Relaxed structures: R-3m Bi2Te3(0001) on Imma MgB7(001)

7 cells of Bi2Te3(0001) on 2 of MgB7(001), with [5-4-10] along [100]; the film is strained by +3.5% and +2.5% in the plane and −3.8% along its normal. The learned potential PET-MAD placed the film on the substrate, for up to three pairs of terminations. DFT then relaxed up to 6 Å on each side of the interface, with the rest of the substrate held and the rest of the film rigid, and the same atoms of each slab alone.

The interface (224 B, 42 Bi, 32 Mg and 63 Te atoms), relaxed in r2SCAN+rVV10:
361
Lattice="-11.909 0 0 -5.9545 -10.416 0 0 0 60.48" pbc="T T F"
Mg -13.64 -7.812 7.556
Mg -7.685 -7.812 7.556
B -14.888 -9.621 8.159
B -8.933 -9.621 8.159
B -14.891 -6.004 8.156
B -8.936 -6.004 8.156
B -14.052 -4.56 8.324
B -9.781 -4.576 8.326
B -8.098 -4.56 8.324
B -3.826 -4.576 8.326
B -8.096 -0.651 8.325
B -2.141 -0.651 8.325
B -9.777 -0.634 8.323
B -3.823 -0.634 8.323
Mg -11.844 -2.628 8.416
Mg -5.889 -2.628 8.416
B -11.89 -8.644 8.787
B -5.936 -8.644 8.787
B -11.891 -6.979 8.787
B -5.936 -6.979 8.787
B -16.405 -9.562 9.07
B -13.357 -9.596 9.09
B -10.451 -9.562 9.07
B -7.403 -9.596 9.09
B -10.453 -6.063 9.073
B -4.499 -6.063 9.073
B -13.36 -6.029 9.093
B -7.406 -6.029 9.093
B -8.942 -3.456 9.397
B -2.988 -3.456 9.397
B -8.939 -1.752 9.397
B -2.985 -1.752 9.397
B -14.892 -8.667 9.684
B -8.937 -8.667 9.684
B -14.892 -6.959 9.683
B -8.937 -6.959 9.683
B -13.377 -4.391 9.909
B -10.446 -4.408 9.909
B -7.423 -4.391 9.909
B -4.492 -4.408 9.909
B -10.446 -0.803 9.906
B -7.423 -0.818 9.909
B -4.492 -0.803 9.906
B -1.469 -0.818 9.909
B -11.911 -3.687 10.481
B -5.957 -3.687 10.481
B -11.911 -1.525 10.475
B -5.957 -1.525 10.475
B -15.817 -9.736 10.813
B -13.959 -9.739 10.817
B -9.862 -9.736 10.813
B -8.004 -9.739 10.817
B -13.96 -5.886 10.819
B -9.86 -5.891 10.814
B -8.005 -5.886 10.819
B -3.905 -5.891 10.814
Mg -11.856 -7.814 10.933
Mg -5.902 -7.814 10.933
B -8.933 -4.376 10.958
B -2.979 -4.376 10.958
B -8.932 -0.834 10.959
B -2.978 -0.834 10.959
Mg -10.41 -2.603 11.561
Mg -7.452 -2.603 11.569
Mg -4.455 -2.603 11.561
Mg -1.498 -2.603 11.569
B -11.909 -0.865 12.147
B -5.955 -0.865 12.147
B -16.924 -9.755 12.249
B -12.85 -9.754 12.247
B -10.97 -9.755 12.249
B -6.895 -9.754 12.247
B -12.849 -5.871 12.247
B -10.969 -5.87 12.249
B -6.895 -5.871 12.247
B -5.015 -5.87 12.249
B -11.908 -4.344 12.151
B -5.954 -4.344 12.151
Mg -14.886 -7.812 12.474
Mg -8.932 -7.812 12.474
B -8.932 -3.732 12.637
B -2.977 -3.732 12.637
B -8.932 -1.476 12.637
B -2.977 -1.476 12.637
B -13.38 -4.394 13.209
B -10.438 -4.394 13.209
B -7.426 -4.394 13.209
B -4.483 -4.394 13.209
B -10.438 -0.815 13.209
B -7.426 -0.815 13.209
B -4.483 -0.815 13.209
B -1.471 -0.815 13.209
B -11.909 -8.683 13.372
B -5.955 -8.683 13.372
B -11.909 -6.941 13.372
B -5.955 -6.941 13.372
B -11.909 -3.475 13.769
B -5.955 -3.475 13.769
B -11.909 -1.733 13.769
B -5.954 -1.733 13.769
B -16.392 -9.601 13.932
B -13.38 -9.601 13.932
B -10.438 -9.601 13.932
B -7.426 -9.601 13.932
B -13.38 -6.022 13.932
B -10.438 -6.022 13.932
B -7.426 -6.022 13.932
B -4.483 -6.022 13.932
B -14.886 -8.94 14.504
B -8.932 -8.94 14.504
B -14.886 -6.684 14.504
B -8.932 -6.684 14.504
Mg -8.932 -2.604 14.667
Mg -2.977 -2.604 14.667
B -12.836 -4.542 14.892
B -10.982 -4.542 14.892
B -6.881 -4.542 14.892
B -5.027 -4.542 14.892
B -10.982 -0.666 14.892
B -6.881 -0.666 14.892
B -5.027 -0.666 14.892
B -0.927 -0.666 14.892
B -11.909 -9.555 14.997
B -5.955 -9.555 14.997
B -11.909 -6.069 14.997
B -5.954 -6.069 14.997
Mg -13.398 -7.812 15.594
Mg -10.42 -7.812 15.594
Mg -7.443 -7.812 15.594
Mg -4.466 -7.812 15.594
B -14.886 -9.555 16.19
B -8.932 -9.555 16.19
B -14.886 -6.069 16.19
B -8.932 -6.069 16.19
B -13.959 -4.542 16.295
B -9.859 -4.542 16.295
B -8.005 -4.542 16.295
B -3.904 -4.542 16.295
B -9.859 -0.666 16.295
B -8.005 -0.666 16.295
B -3.904 -0.666 16.295
B -2.05 -0.666 16.295
Mg -11.909 -2.604 16.52
Mg -5.954 -2.604 16.52
B -11.909 -8.94 16.683
B -5.955 -8.94 16.683
B -11.909 -6.684 16.683
B -5.955 -6.684 16.683
B -16.357 -9.601 17.255
B -13.415 -9.601 17.255
B -10.403 -9.601 17.255
B -7.461 -9.601 17.255
B -13.415 -6.022 17.255
B -10.403 -6.022 17.255
B -7.461 -6.022 17.255
B -4.448 -6.022 17.255
B -8.932 -3.475 17.419
B -2.977 -3.475 17.419
B -8.932 -1.733 17.419
B -2.977 -1.733 17.419
B -14.886 -8.683 17.815
B -8.932 -8.683 17.815
B -14.886 -6.941 17.815
B -8.932 -6.941 17.815
B -13.415 -4.394 17.978
B -10.403 -4.394 17.978
B -7.461 -4.394 17.978
B -4.448 -4.394 17.978
B -10.403 -0.815 17.978
B -7.461 -0.815 17.978
B -4.448 -0.815 17.978
B -1.506 -0.815 17.978
B -11.909 -3.732 18.55
B -5.955 -3.732 18.55
B -11.909 -1.476 18.55
B -5.955 -1.476 18.55
Mg -11.71 -7.817 18.734
Mg -5.751 -7.801 18.743
B -15.828 -9.754 18.917
B -13.954 -9.76 18.902
B -9.867 -9.774 18.943
B -8 -9.786 18.941
B -9.865 -5.869 18.909
B -7.988 -5.864 18.907
B -13.953 -5.838 18.933
B -3.91 -5.845 18.961
B -8.93 -4.348 19.013
B -8.935 -0.859 19.015
B -2.986 -4.336 19.081
B -2.985 -0.87 19.074
Mg -7.451 -2.604 19.637
Mg -13.397 -2.608 19.701
Mg -10.433 -2.604 19.68
Mg -4.49 -2.611 19.724
Mg -14.614 -7.752 20.246
Mg -8.686 -7.846 20.228
B -11.894 -4.35 20.248
B -10.987 -9.764 20.339
B -16.948 -9.735 20.309
B -12.841 -9.73 20.272
B -10.976 -5.891 20.283
B -6.878 -5.896 20.306
B -12.841 -5.845 20.34
B -5.973 -4.351 20.298
B -11.901 -0.864 20.264
B -5.977 -0.858 20.27
B -6.9 -9.78 20.37
B -5.013 -5.851 20.399
B -8.931 -3.8 20.675
B -8.935 -1.406 20.679
B -2.991 -1.48 20.829
B -2.987 -3.708 20.872
B -10.386 -4.479 21.243
B -11.931 -8.64 21.326
B -11.91 -6.965 21.335
B -7.474 -4.49 21.268
B -10.395 -0.734 21.255
B -7.47 -0.717 21.255
B -5.971 -8.667 21.383
B -5.968 -6.982 21.382
B -13.339 -4.404 21.365
B -4.537 -0.781 21.387
B -1.441 -0.812 21.394
B -4.526 -4.402 21.453
B -13.462 -9.415 21.908
B -10.375 -6.194 21.929
B -7.504 -6.207 21.944
B -11.786 -3.517 21.893
B -11.792 -1.71 21.905
B -10.475 -9.515 22.048
B -16.353 -9.44 21.961
B -6.082 -3.52 21.974
B -6.078 -1.674 21.959
B -7.453 -9.569 22.098
B -13.387 -6.072 22.058
B -4.507 -6.08 22.141
B -8.961 -8.724 22.328
B -14.917 -8.56 22.273
B -8.95 -7.073 22.282
B -14.901 -6.901 22.378
Mg -8.513 -2.599 22.563
B -12.023 -9.325 22.938
B -11.832 -6.259 22.943
B -10.864 -4.788 22.853
B -7.056 -4.814 22.923
Mg -2.757 -2.376 22.949
B -10.887 -0.444 22.87
B -7.04 -0.383 22.91
B -5.917 -9.403 22.999
B -6.071 -6.294 22.997
B -12.599 -4.694 22.956
B -5.256 -0.456 23.013
B -5.293 -4.707 23.102
B -0.724 -0.584 23.053
Te -8.93 -4.653 24.415
Te -8.92 -0.538 24.391
Mg -9.011 -8.221 24.612
Mg -15.012 -7.759 24.624
Te -11.98 -7.771 24.591
Te -6.012 -7.867 24.651
Te -13.319 -4.16 24.95
Te -4.109 -0.588 24.936
Te -4.741 -4.419 25.323
Bi -12.343 -1.456 25.374
Bi -7.01 -0.83 26.798
Bi -7.189 -3.912 26.926
Bi -10.812 -5.905 27.325
Bi -2.824 -2.262 27.317
Bi -8.548 -7.834 27.937
Bi -14.852 -7.708 27.976
Te -9.514 -0.178 28.378
Te -11.465 -8.52 28.586
Te -5.676 -6.746 28.7
Te -14.03 -4.723 28.943
Te -9.914 -3.667 29.039
Te -5.578 -2.107 29.107
Te -1.357 -0.545 29.18
Bi -5.578 -8.995 30.996
Bi -13.234 -7.506 30.996
Bi -8.981 -6.019 30.996
Bi -4.727 -4.53 30.996
Bi -12.383 -3.043 30.996
Bi -8.13 -1.554 30.996
Bi -3.877 -0.067 30.996
Te -12.39 -9.987 32.647
Te -8.136 -8.498 32.647
Te -15.792 -7.011 32.647
Te -11.539 -5.522 32.647
Te -7.286 -4.035 32.647
Te -3.033 -2.546 32.647
Te -10.688 -1.059 32.647
Te -14.913 -9.504 35.53
Te -10.659 -8.016 35.53
Te -6.406 -6.528 35.53
Te -14.062 -5.04 35.53
Te -9.809 -3.552 35.53
Te -5.556 -2.064 35.53
Te -1.302 -0.576 35.53
Bi -5.561 -9.001 37.18
Bi -13.217 -7.513 37.18
Bi -8.964 -6.025 37.18
Bi -4.71 -4.537 37.18
Bi -12.366 -3.049 37.18
Bi -8.113 -1.561 37.18
Bi -3.86 -0.073 37.18
Te -12.374 -9.994 39.149
Te -8.121 -8.506 39.149
Te -15.777 -7.018 39.149
Te -11.524 -5.53 39.149
Te -7.271 -4.042 39.149
Te -3.017 -2.554 39.149
Te -10.673 -1.066 39.149
Bi -14.935 -9.491 41.118
Bi -10.682 -8.002 41.118
Bi -6.429 -6.514 41.118
Bi -14.085 -5.027 41.118
Bi -9.831 -3.538 41.118
Bi -5.578 -2.05 41.118
Bi -1.325 -0.562 41.118
Te -5.585 -8.995 42.769
Te -13.24 -7.506 42.769
Te -8.987 -6.019 42.769
Te -4.734 -4.53 42.769
Te -12.39 -3.043 42.769
Te -8.136 -1.554 42.769
Te -3.883 -0.067 42.769
Te -12.361 -10 45.653
Te -8.108 -8.512 45.653
Te -15.763 -7.024 45.653
Te -11.51 -5.536 45.653
Te -7.257 -4.048 45.653
Te -3.004 -2.56 45.653
Te -10.659 -1.072 45.653
Bi -14.918 -9.497 47.302
Bi -10.665 -8.009 47.302
Bi -6.412 -6.521 47.302
Bi -14.068 -5.033 47.302
Bi -9.814 -3.545 47.302
Bi -5.561 -2.057 47.302
Bi -1.308 -0.569 47.302
Te -5.57 -8.995 49.276
Te -13.226 -7.507 49.276
Te -8.973 -6.019 49.276
Te -4.72 -4.531 49.276
Te -12.375 -3.043 49.276
Te -8.122 -1.555 49.276
Te -3.869 -0.067 49.276
Bi -12.383 -9.979 51.292
Bi -8.13 -8.491 51.292
Bi -15.785 -7.003 51.292
Bi -11.532 -5.515 51.292
Bi -7.279 -4.027 51.292
Bi -3.026 -2.539 51.292
Bi -10.681 -1.051 51.292
Te -14.943 -9.481 52.934
Te -10.69 -7.993 52.934
Te -6.437 -6.505 52.934
Te -14.093 -5.017 52.934
Te -9.839 -3.529 52.934
Te -5.586 -2.041 52.934
Te -1.333 -0.553 52.934

The strained slab of R-3m Bi2Te3(0001) alone (42 Bi and 63 Te atoms), relaxed in r2SCAN+rVV10:
105
Lattice="-11.909 0 0 -5.9545 -10.416 0 0 0 40.96" pbc="T T F"
Te -5.475 -9.066 6.705
Te -13.131 -7.578 6.705
Te -8.878 -6.09 6.705
Te -4.624 -4.601 6.706
Te -12.279 -3.113 6.705
Te -8.027 -1.626 6.705
Te -3.773 -0.138 6.704
Bi -12.287 -10.05 8.345
Bi -8.033 -8.562 8.345
Bi -15.689 -7.074 8.345
Bi -11.436 -5.586 8.345
Bi -7.183 -4.098 8.345
Bi -2.928 -2.609 8.345
Bi -10.585 -1.122 8.346
Te -14.847 -9.552 10.335
Te -10.594 -8.064 10.334
Te -6.341 -6.576 10.335
Te -13.996 -5.088 10.334
Te -9.743 -3.601 10.334
Te -5.49 -2.112 10.334
Te -1.236 -0.624 10.334
Bi -5.503 -9.046 12.324
Bi -13.158 -7.558 12.324
Bi -8.905 -6.07 12.324
Bi -4.652 -4.582 12.324
Bi -12.308 -3.094 12.324
Bi -8.054 -1.606 12.324
Bi -3.801 -0.118 12.324
Te -12.314 -10.038 13.975
Te -8.061 -8.55 13.975
Te -15.716 -7.062 13.975
Te -11.463 -5.574 13.975
Te -7.21 -4.086 13.975
Te -2.957 -2.598 13.975
Te -10.613 -1.11 13.975
Te -14.837 -9.555 16.858
Te -10.584 -8.067 16.858
Te -6.331 -6.579 16.858
Te -13.986 -5.091 16.858
Te -9.733 -3.603 16.858
Te -5.48 -2.115 16.858
Te -1.227 -0.627 16.858
Bi -5.486 -9.052 18.508
Bi -13.141 -7.564 18.508
Bi -8.888 -6.076 18.508
Bi -4.635 -4.588 18.508
Bi -12.291 -3.1 18.508
Bi -8.037 -1.612 18.508
Bi -3.784 -0.124 18.508
Te -12.299 -10.045 20.477
Te -8.046 -8.557 20.477
Te -15.701 -7.069 20.477
Te -11.448 -5.581 20.477
Te -7.195 -4.093 20.477
Te -2.942 -2.605 20.477
Te -10.598 -1.117 20.477
Bi -14.86 -9.542 22.447
Bi -10.606 -8.054 22.447
Bi -6.353 -6.566 22.447
Bi -14.009 -5.078 22.447
Bi -9.756 -3.59 22.447
Bi -5.503 -2.102 22.447
Bi -1.249 -0.614 22.447
Te -5.509 -9.046 24.098
Te -13.165 -7.558 24.098
Te -8.911 -6.07 24.098
Te -4.658 -4.582 24.098
Te -12.314 -3.094 24.098
Te -8.061 -1.606 24.098
Te -3.808 -0.118 24.098
Te -12.285 -10.051 26.981
Te -8.032 -8.563 26.981
Te -15.688 -7.075 26.981
Te -11.435 -5.587 26.981
Te -7.181 -4.099 26.981
Te -2.928 -2.611 26.981
Te -10.584 -1.123 26.981
Bi -14.843 -9.548 28.631
Bi -10.589 -8.06 28.631
Bi -6.336 -6.572 28.631
Bi -13.992 -5.084 28.631
Bi -9.739 -3.596 28.631
Bi -5.486 -2.108 28.631
Bi -1.232 -0.62 28.631
Te -5.495 -9.046 30.604
Te -13.15 -7.558 30.604
Te -8.897 -6.07 30.604
Te -4.644 -4.582 30.604
Te -12.3 -3.094 30.604
Te -8.046 -1.606 30.604
Te -3.793 -0.118 30.604
Bi -12.307 -10.03 32.62
Bi -8.054 -8.542 32.62
Bi -15.71 -7.054 32.62
Bi -11.457 -5.566 32.62
Bi -7.203 -4.078 32.62
Bi -2.95 -2.59 32.62
Bi -10.606 -1.102 32.62
Te -14.868 -9.532 34.262
Te -10.615 -8.044 34.262
Te -6.361 -6.556 34.262
Te -14.017 -5.068 34.262
Te -9.764 -3.58 34.262
Te -5.511 -2.092 34.262
Te -1.258 -0.604 34.262
